Relaxed structures: Mn2Co3Ge

In Mn2Co3Ge, one Ge atom in 6 was replaced by Al, Ga or Sb. All runs used one cell of 36 atoms, in which the atoms and the lattice relaxed.

Mn2Co3Ge (P-3m1), spin-polarized, relaxed in r2SCAN:
{"group": "P-3m1", "cell": {"a": 4.018, "c": 9.854}, "sites": [["Co", "2c", 0, 0, 0.2514], ["Co", "2d", "1/3", "2/3", 0.0836], ["Co", "2d", "1/3", "2/3", 0.5817], ["Ge", "2d", "1/3", "2/3", 0.3326], ["Mn", "1a", 0, 0, 0], ["Mn", "1b", 0, 0, 0.5], ["Mn", "2d", "1/3", "2/3", 0.8341]]}

Al substituting for Ge in Mn2Co3Ge (P-3m1), 1 in 6, spin-polarized, relaxed in PBEsol:
{"group": "P31m", "cell": {"a": 6.906, "c": 9.778}, "sites": [["Al", "1a", 0, 0, 0.6672], ["Co", "1a", 0, 0, 0.4159], ["Co", "1a", 0, 0, 0.9191], ["Co", "2b", "1/3", "2/3", 0.4178], ["Co", "2b", "1/3", "2/3", 0.9176], ["Co", "3c", 0, 0.3332, 0.0822], ["Co", "3c", 0, 0.3357, 0.5817], ["Co", "3c", 0, 0.6643, 0.7512], ["Co", "3c", 0, 0.6668, 0.2496], ["Ge", "2b", "1/3", "2/3", 0.6673], ["Ge", "3c", 0, 0.3339, 0.3328], ["Mn", "1a", 0, 0, 0.1656], ["Mn", "2b", "1/3", "2/3", 0.1656], ["Mn", "3c", 0, 0.3305, 0.8334], ["Mn", "3c", 0, 0.6663, 0.9996], ["Mn", "3c", 0, 0.6697, 0.5011]]}

Al substituting for Ge in Mn2Co3Ge (P-3m1), 1 in 6, spin-polarized, relaxed in r2SCAN:
{"group": "P31m", "cell": {"a": 6.957, "c": 9.847}, "sites": [["Al", "1a", 0, 0, 0.3329], ["Co", "1a", 0, 0, 0.0821], ["Co", "1a", 0, 0, 0.5836], ["Co", "2b", "1/3", "2/3", 0.0836], ["Co", "2b", "1/3", "2/3", 0.5819], ["Co", "3c", 0, 0.3333, 0.7487], ["Co", "3c", 0, 0.3356, 0.2505], ["Co", "3c", 0, 0.6647, 0.4186], ["Co", "3c", 0, 0.6668, 0.9165], ["Ge", "2b", "1/3", "2/3", 0.3329], ["Ge", "3c", 0, 0.6662, 0.667], ["Mn", "1a", 0, 0, 0.8341], ["Mn", "2b", "1/3", "2/3", 0.8342], ["Mn", "3c", 0, 0.3304, 0.4989], ["Mn", "3c", 0, 0.3337, 0.0004], ["Mn", "3c", 0, 0.6694, 0.1668]]}

Ga substituting for Ge in Mn2Co3Ge (P-3m1), 1 in 6, spin-polarized, relaxed in PBEsol:
{"group": "P31m", "cell": {"a": 6.906, "c": 9.781}, "sites": [["Co", "1a", 0, 0, 0.0805], ["Co", "1a", 0, 0, 0.5848], ["Co", "2b", "1/3", "2/3", 0.0822], ["Co", "2b", "1/3", "2/3", 0.5823], ["Co", "3c", 0, 0.3332, 0.7504], ["Co", "3c", 0, 0.3361, 0.2485], ["Co", "3c", 0, 0.6637, 0.4186], ["Co", "3c", 0, 0.6667, 0.9177], ["Ga", "1a", 0, 0, 0.3331], ["Ge", "2b", "1/3", "2/3", 0.3326], ["Ge", "3c", 0, 0.6661, 0.6672], ["Mn", "1a", 0, 0, 0.8345], ["Mn", "2b", "1/3", "2/3", 0.8343], ["Mn", "3c", 0, 0.3307, 0.499], ["Mn", "3c", 0, 0.3337, 0.0003], ["Mn", "3c", 0, 0.6689, 0.1665]]}

Ga substituting for Ge in Mn2Co3Ge (P-3m1), 1 in 6, spin-polarized, relaxed in r2SCAN:
{"group": "P31m", "cell": {"a": 6.958, "c": 9.851}, "sites": [["Co", "1a", 0, 0, 0.0817], ["Co", "1a", 0, 0, 0.5844], ["Co", "2b", "1/3", "2/3", 0.0834], ["Co", "2b", "1/3", "2/3", 0.582], ["Co", "3c", 0, 0.3333, 0.7487], ["Co", "3c", 0, 0.3362, 0.2503], ["Co", "3c", 0, 0.6639, 0.4189], ["Co", "3c", 0, 0.6668, 0.9164], ["Ga", "1a", 0, 0, 0.3332], ["Ge", "2b", "1/3", "2/3", 0.3328], ["Ge", "3c", 0, 0.6662, 0.6671], ["Mn", "1a", 0, 0, 0.8343], ["Mn", "2b", "1/3", "2/3", 0.8342], ["Mn", "3c", 0, 0.3309, 0.4991], ["Mn", "3c", 0, 0.3337, 0.0003], ["Mn", "3c", 0, 0.6689, 0.1665]]}

Sb substituting for Ge in Mn2Co3Ge (P-3m1), 1 in 6, spin-polarized, relaxed in PBEsol:
{"group": "P31m", "cell": {"a": 6.946, "c": 9.85}, "sites": [["Co", "1a", 0, 0, 0.0763], ["Co", "1a", 0, 0, 0.5888], ["Co", "2b", "1/3", "2/3", 0.0815], ["Co", "2b", "1/3", "2/3", 0.5828], ["Co", "3c", 0, 0.333, 0.7508], ["Co", "3c", 0, 0.3409, 0.2477], ["Co", "3c", 0, 0.6592, 0.42], ["Co", "3c", 0, 0.667, 0.9169], ["Ge", "2b", "1/3", "2/3", 0.3325], ["Ge", "3c", 0, 0.6655, 0.6689], ["Mn", "1a", 0, 0, 0.8344], ["Mn", "2b", "1/3", "2/3", 0.8341], ["Mn", "3c", 0, 0.3338, 0.5026], ["Mn", "3c", 0, 0.3345, 0.9986], ["Mn", "3c", 0, 0.6662, 0.1631], ["Sb", "1a", 0, 0, 0.3326]]}

Sb substituting for Ge in Mn2Co3Ge (P-3m1), 1 in 6, spin-polarized, relaxed in r2SCAN:
{"group": "P31m", "cell": {"a": 6.999, "c": 9.919}, "sites": [["Co", "1a", 0, 0, 0.0777], ["Co", "1a", 0, 0, 0.5878], ["Co", "2b", "1/3", "2/3", 0.0827], ["Co", "2b", "1/3", "2/3", 0.5826], ["Co", "3c", 0, 0.333, 0.7492], ["Co", "3c", 0, 0.3403, 0.2496], ["Co", "3c", 0, 0.6601, 0.4202], ["Co", "3c", 0, 0.667, 0.9157], ["Ge", "2b", "1/3", "2/3", 0.3327], ["Ge", "3c", 0, 0.6657, 0.6688], ["Mn", "1a", 0, 0, 0.834], ["Mn", "2b", "1/3", "2/3", 0.8339], ["Mn", "3c", 0, 0.3344, 0.5026], ["Mn", "3c", 0, 0.3345, 0.9986], ["Mn", "3c", 0, 0.6656, 0.1633], ["Sb", "1a", 0, 0, 0.3326]]}
